Relaxed structures from a DFT study of B2 adsorbed on Si-terminated MnP-type RhSi(011) (axes b < a < c)

They can include metastable forms and reference structures, such as a clean host or a free molecule. Learned potentials proposed many of the starting structures, and made any amorphous part.

A slab (B2Rh48Si48), relaxed in rev-vdW-DF2 with the first 48 atoms held:
98
Lattice="13.2151 0 0 -5.5688 11.9845 0 0 0 20" pbc="T T F"
Si 12.645 1.027 6
Si 5.431 1.414 6
Si 7.949 4.023 6
Si 0.735 4.41 6
Si 3.253 7.019 6
Si 9.255 7.406 6
Si -1.443 10.016 6
Si 4.559 10.403 6
Rh 10.353 0.718 6.726
Rh 1.421 2.201 6.726
Rh 5.657 3.714 6.726
Rh 9.94 5.197 6.726
Rh 0.961 6.71 6.726
Rh 5.244 8.194 6.726
Rh -3.735 9.707 6.726
Rh 0.548 11.19 6.726
Rh 3.475 0.243 6.992
Rh 7.711 1.756 6.992
Rh -1.221 3.239 6.992
Rh 3.015 4.752 6.992
Rh 7.298 6.235 6.992
Rh -1.681 7.748 6.992
Rh 2.602 9.231 6.992
Rh 6.838 10.744 6.992
Si 3.701 2.543 7.718
Si 9.702 2.93 7.718
Si -0.995 5.539 7.718
Si 5.006 5.926 7.718
Si 7.524 8.535 7.718
Si 0.31 8.922 7.718
Si 2.828 11.531 7.718
Si -4.386 11.918 7.718
Si 0.161 2.173 8.795
Si 6.162 2.559 8.795
Si 8.68 5.169 8.795
Si 1.466 5.556 8.795
Si 3.984 8.165 8.795
Si -3.23 8.552 8.795
Si -0.712 11.161 8.795
Si 5.289 11.548 8.795
Rh 6.848 0.35 9.521
Rh 11.084 1.863 9.521
Rh 2.152 3.346 9.521
Rh 6.388 4.859 9.521
Rh -2.544 6.343 9.521
Rh 1.692 7.856 9.521
Rh 5.975 9.339 9.521
Rh -3.004 10.852 9.521
Rh 4.225 1.405 9.749
Rh -0.472 4.402 9.741
Rh 3.749 5.916 9.743
Rh 3.354 10.388 9.736
Rh 7.575 11.905 9.741
Rh 8.465 2.952 9.768
Rh 8.025 7.373 9.759
Rh -0.952 8.897 9.758
Si 9.134 0.712 10.492
Si 1.926 1.096 10.493
Si 4.417 3.718 10.495
Si 10.49 4.074 10.491
Si -0.256 6.7 10.523
Si 5.744 7.067 10.494
Si 8.268 9.686 10.521
Si 1.07 10.071 10.483
Si 9.461 6.526 11.524
Si 6.963 3.815 11.634
Si -2.355 9.86 11.642
Si 5.632 0.49 11.671
Si 11.723 0.821 11.661
Si 0.901 3.521 11.684
Si 2.335 6.809 11.668
Si 4.78 9.466 11.658
Rh 3.327 0.203 12.296
Rh 7.722 1.591 12.277
Rh -1.406 3.207 12.332
Rh 3.015 4.618 12.3
Rh 2.486 9.166 12.277
Rh 6.902 10.575 12.284
Rh -1.677 7.705 12.4
Rh 0.719 1.202 12.515
Rh 5.014 2.668 12.515
Rh 9.156 4.111 12.486
Rh 4.613 7.155 12.534
Rh -0.122 10.18 12.505
Rh 4.175 11.635 12.515
Rh 0.284 5.695 12.572
Rh 7.252 6.13 12.581
Rh 8.921 8.647 12.76
Si 2.701 2.388 13.048
Si 1.865 11.352 13.033
Si 9.95 1.936 13.1
Si 5.236 4.941 13.147
Si 0.607 7.982 13.099
Si 6.553 8.385 13.074
Si -4.121 10.995 13.113
Si -2 5.335 13.267
B 9.077 5.798 13.643
B -3.134 7.097 13.679

A slab (B2Rh48Si48), relaxed in rev-vdW-DF2 with the first 48 atoms held:
98
Lattice="13.2151 0 0 -5.5688 11.9845 0 0 0 20" pbc="T T F"
Si 12.645 1.027 6
Si 5.431 1.414 6
Si 7.949 4.023 6
Si 0.735 4.41 6
Si 3.253 7.019 6
Si 9.255 7.406 6
Si -1.443 10.016 6
Si 4.559 10.403 6
Rh 10.353 0.718 6.726
Rh 1.421 2.201 6.726
Rh 5.657 3.714 6.726
Rh 9.94 5.197 6.726
Rh 0.961 6.71 6.726
Rh 5.244 8.194 6.726
Rh -3.735 9.707 6.726
Rh 0.548 11.19 6.726
Rh 3.475 0.243 6.992
Rh 7.711 1.756 6.992
Rh -1.221 3.239 6.992
Rh 3.015 4.752 6.992
Rh 7.298 6.235 6.992
Rh -1.681 7.748 6.992
Rh 2.602 9.231 6.992
Rh 6.838 10.744 6.992
Si 3.701 2.543 7.718
Si 9.702 2.93 7.718
Si -0.995 5.539 7.718
Si 5.006 5.926 7.718
Si 7.524 8.535 7.718
Si 0.31 8.922 7.718
Si 2.828 11.531 7.718
Si -4.386 11.918 7.718
Si 0.161 2.173 8.795
Si 6.162 2.559 8.795
Si 8.68 5.169 8.795
Si 1.466 5.556 8.795
Si 3.984 8.165 8.795
Si -3.23 8.552 8.795
Si -0.712 11.161 8.795
Si 5.289 11.548 8.795
Rh 6.848 0.35 9.521
Rh 11.084 1.863 9.521
Rh 2.152 3.346 9.521
Rh 6.388 4.859 9.521
Rh -2.544 6.343 9.521
Rh 1.692 7.856 9.521
Rh 5.975 9.339 9.521
Rh -3.004 10.852 9.521
Rh -0.479 4.396 9.741
Rh 3.755 5.922 9.741
Rh -0.943 8.918 9.749
Rh 3.349 10.387 9.743
Rh 7.571 11.914 9.736
Rh 4.242 1.43 9.767
Rh 8.437 2.894 9.759
Rh 8.033 7.38 9.758
Si 9.121 0.697 10.493
Si 1.929 1.093 10.492
Si 4.407 3.739 10.49
Si 10.432 4.089 10.522
Si -0.254 6.703 10.493
Si 5.748 7.085 10.523
Si 8.246 9.709 10.483
Si 1.074 10.067 10.495
Si 7.064 3.84 11.523
Si 5.658 0.431 11.633
Si 9.497 6.513 11.643
Si 11.703 0.833 11.658
Si 0.936 3.487 11.661
Si 2.377 6.795 11.684
Si 4.754 9.481 11.668
Si -2.366 9.808 11.671
Rh 3.321 0.183 12.277
Rh -1.401 3.225 12.284
Rh 3.064 4.57 12.329
Rh -1.655 7.597 12.296
Rh 2.481 9.175 12.3
Rh 6.827 10.611 12.277
Rh 7.257 6.22 12.399
Rh 0.709 1.198 12.514
Rh 5.001 2.545 12.485
Rh 0.351 5.653 12.514
Rh 8.846 8.673 12.504
Rh -0.13 10.165 12.515
Rh 4.107 11.693 12.533
Rh 7.635 1.671 12.578
Rh 4.609 7.151 12.572
Rh 9.215 4.245 12.762
Si 0.59 7.95 13.047
Si -4.143 10.969 13.033
Si 9.975 1.986 13.074
Si 2.694 2.349 13.099
Si -1.944 5.389 13.113
Si 6.546 8.408 13.098
Si 1.838 11.326 13.146
Si 5.245 4.927 13.265
B 6.563 3.183 13.642
B 7.32 4.642 13.678

A slab (B2Rh48Si48), relaxed in rev-vdW-DF2 with the first 48 atoms held:
98
Lattice="13.2151 0 0 -5.5688 11.9845 0 0 0 20" pbc="T T F"
Si 12.645 1.027 6
Si 5.431 1.414 6
Si 7.949 4.023 6
Si 0.735 4.41 6
Si 3.253 7.019 6
Si 9.255 7.406 6
Si -1.443 10.016 6
Si 4.559 10.403 6
Rh 10.353 0.718 6.726
Rh 1.421 2.201 6.726
Rh 5.657 3.714 6.726
Rh 9.94 5.197 6.726
Rh 0.961 6.71 6.726
Rh 5.244 8.194 6.726
Rh -3.735 9.707 6.726
Rh 0.548 11.19 6.726
Rh 3.475 0.243 6.992
Rh 7.711 1.756 6.992
Rh -1.221 3.239 6.992
Rh 3.015 4.752 6.992
Rh 7.298 6.235 6.992
Rh -1.681 7.748 6.992
Rh 2.602 9.231 6.992
Rh 6.838 10.744 6.992
Si 3.701 2.543 7.718
Si 9.702 2.93 7.718
Si -0.995 5.539 7.718
Si 5.006 5.926 7.718
Si 7.524 8.535 7.718
Si 0.31 8.922 7.718
Si 2.828 11.531 7.718
Si -4.386 11.918 7.718
Si 0.161 2.173 8.795
Si 6.162 2.559 8.795
Si 8.68 5.169 8.795
Si 1.466 5.556 8.795
Si 3.984 8.165 8.795
Si -3.23 8.552 8.795
Si -0.712 11.161 8.795
Si 5.289 11.548 8.795
Rh 6.848 0.35 9.521
Rh 11.084 1.863 9.521
Rh 2.152 3.346 9.521
Rh 6.388 4.859 9.521
Rh -2.544 6.343 9.521
Rh 1.692 7.856 9.521
Rh 5.975 9.339 9.521
Rh -3.004 10.852 9.521
Rh 8.443 2.906 9.741
Rh -0.47 4.39 9.739
Rh 3.748 5.911 9.737
Rh 8.041 7.388 9.748
Rh -0.949 8.911 9.744
Rh 3.354 10.386 9.737
Rh 7.567 11.911 9.736
Rh 4.23 1.417 9.755
Si 9.155 0.701 10.509
Si 1.921 1.092 10.477
Si 4.402 3.715 10.526
Si 10.467 4.066 10.466
Si -0.264 6.696 10.487
Si 5.744 7.082 10.509
Si 8.245 9.703 10.483
Si 1.065 10.071 10.475
Si 6.98 3.793 11.454
Si 5.617 0.432 11.642
Si 11.648 0.811 11.701
Si 0.92 3.465 11.673
Si 9.444 6.461 11.655
Si 2.336 6.75 11.683
Si 4.745 9.431 11.679
Si -2.378 9.774 11.665
Rh 2.444 9.134 12.247
Rh 3.311 0.178 12.257
Rh 7.675 1.582 12.299
Rh -1.434 3.15 12.263
Rh 3.061 4.548 12.339
Rh 7.15 6.138 12.282
Rh -1.689 7.55 12.273
Rh 6.825 10.572 12.271
Rh 0.698 1.179 12.493
Rh 5.096 2.616 12.548
Rh 9.151 4.137 12.475
Rh 0.314 5.621 12.505
Rh 4.563 7.122 12.537
Rh 8.84 8.64 12.502
Rh -0.152 10.149 12.495
Rh 4.136 11.633 12.518
Si 0.549 7.925 13.039
Si -4.16 10.95 13.025
Si 2.725 2.331 13.061
Si -2.014 5.307 13.082
Si 6.546 8.325 13.057
Si 1.853 11.3 13.081
Si 5.304 4.923 13.276
Si 9.994 1.928 13.431
B 7.003 3.606 13.534
B 8.301 2.745 14.029

A slab (B2Rh48Si48), relaxed in rev-vdW-DF2 with the first 48 atoms held:
98
Lattice="13.2151 0 0 -5.5688 11.9845 0 0 0 20" pbc="T T F"
Si 12.645 1.027 6
Si 5.431 1.414 6
Si 7.949 4.023 6
Si 0.735 4.41 6
Si 3.253 7.019 6
Si 9.255 7.406 6
Si -1.443 10.016 6
Si 4.559 10.403 6
Rh 10.353 0.718 6.726
Rh 1.421 2.201 6.726
Rh 5.657 3.714 6.726
Rh 9.94 5.197 6.726
Rh 0.961 6.71 6.726
Rh 5.244 8.194 6.726
Rh -3.735 9.707 6.726
Rh 0.548 11.19 6.726
Rh 3.475 0.243 6.992
Rh 7.711 1.756 6.992
Rh -1.221 3.239 6.992
Rh 3.015 4.752 6.992
Rh 7.298 6.235 6.992
Rh -1.681 7.748 6.992
Rh 2.602 9.231 6.992
Rh 6.838 10.744 6.992
Si 3.701 2.543 7.718
Si 9.702 2.93 7.718
Si -0.995 5.539 7.718
Si 5.006 5.926 7.718
Si 7.524 8.535 7.718
Si 0.31 8.922 7.718
Si 2.828 11.531 7.718
Si -4.386 11.918 7.718
Si 0.161 2.173 8.795
Si 6.162 2.559 8.795
Si 8.68 5.169 8.795
Si 1.466 5.556 8.795
Si 3.984 8.165 8.795
Si -3.23 8.552 8.795
Si -0.712 11.161 8.795
Si 5.289 11.548 8.795
Rh 6.848 0.35 9.521
Rh 11.084 1.863 9.521
Rh 2.152 3.346 9.521
Rh 6.388 4.859 9.521
Rh -2.544 6.343 9.521
Rh 1.692 7.856 9.521
Rh 5.975 9.339 9.521
Rh -3.004 10.852 9.521
Rh 4.225 1.393 9.732
Rh 8.443 2.93 9.706
Rh -0.486 4.384 9.742
Rh 3.749 5.925 9.736
Rh 8.046 7.382 9.744
Rh 3.35 10.382 9.746
Rh 7.569 11.905 9.73
Rh -0.934 8.925 9.758
Si 9.151 0.705 10.427
Si 1.931 1.082 10.475
Si 4.428 3.711 10.458
Si 10.431 4.077 10.539
Si -0.268 6.696 10.485
Si 5.762 7.072 10.495
Si 8.251 9.697 10.476
Si 1.072 10.071 10.527
Si 11.687 0.794 11.623
Si 7.044 3.832 11.639
Si 5.623 0.394 11.664
Si 0.918 3.46 11.657
Si 9.446 6.391 11.681
Si 2.311 6.798 11.667
Si 4.725 9.472 11.675
Si -2.375 9.778 11.672
Rh 7.62 1.551 12.086
Rh 3.014 4.574 12.249
Rh 3.313 0.161 12.267
Rh -1.365 3.129 12.298
Rh 7.153 6.152 12.31
Rh -1.685 7.561 12.271
Rh 2.438 9.172 12.31
Rh 6.822 10.578 12.256
Rh 0.714 1.163 12.487
Rh 5.019 2.634 12.45
Rh 0.317 5.63 12.503
Rh 4.543 7.156 12.506
Rh 8.835 8.619 12.478
Rh 4.093 11.688 12.491
Rh -0.152 10.161 12.554
Rh 9.239 4.048 12.692
Si 2.723 2.341 13.028
Si 5.24 4.932 13.031
Si 6.534 8.342 13.036
Si -4.157 10.928 13.032
Si -1.996 5.325 13.083
Si 0.547 7.924 13.077
Si 10.223 1.847 13.421
Si 1.831 11.262 13.395
B 8.302 2.536 13.809
B 8.341 0.892 14.034

A slab (B2Rh48Si48), relaxed in rev-vdW-DF2 with the first 48 atoms held:
98
Lattice="13.2151 0 0 -5.5688 11.9845 0 0 0 20" pbc="T T F"
Si 12.645 1.027 6
Si 5.431 1.414 6
Si 7.949 4.023 6
Si 0.735 4.41 6
Si 3.253 7.019 6
Si 9.255 7.406 6
Si -1.443 10.016 6
Si 4.559 10.403 6
Rh 10.353 0.718 6.726
Rh 1.421 2.201 6.726
Rh 5.657 3.714 6.726
Rh 9.94 5.197 6.726
Rh 0.961 6.71 6.726
Rh 5.244 8.194 6.726
Rh -3.735 9.707 6.726
Rh 0.548 11.19 6.726
Rh 3.475 0.243 6.992
Rh 7.711 1.756 6.992
Rh -1.221 3.239 6.992
Rh 3.015 4.752 6.992
Rh 7.298 6.235 6.992
Rh -1.681 7.748 6.992
Rh 2.602 9.231 6.992
Rh 6.838 10.744 6.992
Si 3.701 2.543 7.718
Si 9.702 2.93 7.718
Si -0.995 5.539 7.718
Si 5.006 5.926 7.718
Si 7.524 8.535 7.718
Si 0.31 8.922 7.718
Si 2.828 11.531 7.718
Si -4.386 11.918 7.718
Si 0.161 2.173 8.795
Si 6.162 2.559 8.795
Si 8.68 5.169 8.795
Si 1.466 5.556 8.795
Si 3.984 8.165 8.795
Si -3.23 8.552 8.795
Si -0.712 11.161 8.795
Si 5.289 11.548 8.795
Rh 6.848 0.35 9.521
Rh 11.084 1.863 9.521
Rh 2.152 3.346 9.521
Rh 6.388 4.859 9.521
Rh -2.544 6.343 9.521
Rh 1.692 7.856 9.521
Rh 5.975 9.339 9.521
Rh -3.004 10.852 9.521
Rh -0.479 4.396 9.741
Rh 3.754 5.922 9.741
Rh -0.943 8.918 9.749
Rh 3.349 10.387 9.743
Rh 7.571 11.914 9.736
Rh 4.242 1.43 9.767
Rh 8.438 2.895 9.76
Rh 8.033 7.38 9.757
Si 9.12 0.697 10.493
Si 1.929 1.093 10.492
Si 4.406 3.739 10.49
Si 10.433 4.09 10.52
Si -0.255 6.703 10.494
Si 5.747 7.085 10.523
Si 8.246 9.708 10.483
Si 1.074 10.067 10.495
Si 7.062 3.839 11.525
Si 5.658 0.431 11.633
Si 9.498 6.514 11.642
Si 11.703 0.833 11.657
Si 0.937 3.488 11.661
Si 2.377 6.794 11.684
Si 4.754 9.48 11.668
Si -2.365 9.809 11.672
Rh 3.321 0.183 12.277
Rh -1.401 3.224 12.282
Rh 3.064 4.57 12.331
Rh -1.655 7.597 12.297
Rh 2.481 9.175 12.299
Rh 6.828 10.611 12.276
Rh 7.258 6.222 12.395
Rh 0.709 1.198 12.514
Rh 5.001 2.545 12.484
Rh 0.351 5.654 12.515
Rh 8.847 8.674 12.505
Rh -0.13 10.165 12.515
Rh 4.108 11.693 12.533
Rh 7.635 1.67 12.58
Rh 4.609 7.151 12.571
Rh 9.216 4.244 12.757
Si 0.59 7.95 13.048
Si -4.143 10.97 13.033
Si 9.976 1.986 13.074
Si 2.694 2.349 13.1
Si -1.944 5.389 13.113
Si 6.547 8.408 13.099
Si 1.838 11.326 13.147
Si 5.244 4.928 13.27
B 6.563 3.185 13.64
B 7.319 4.643 13.673
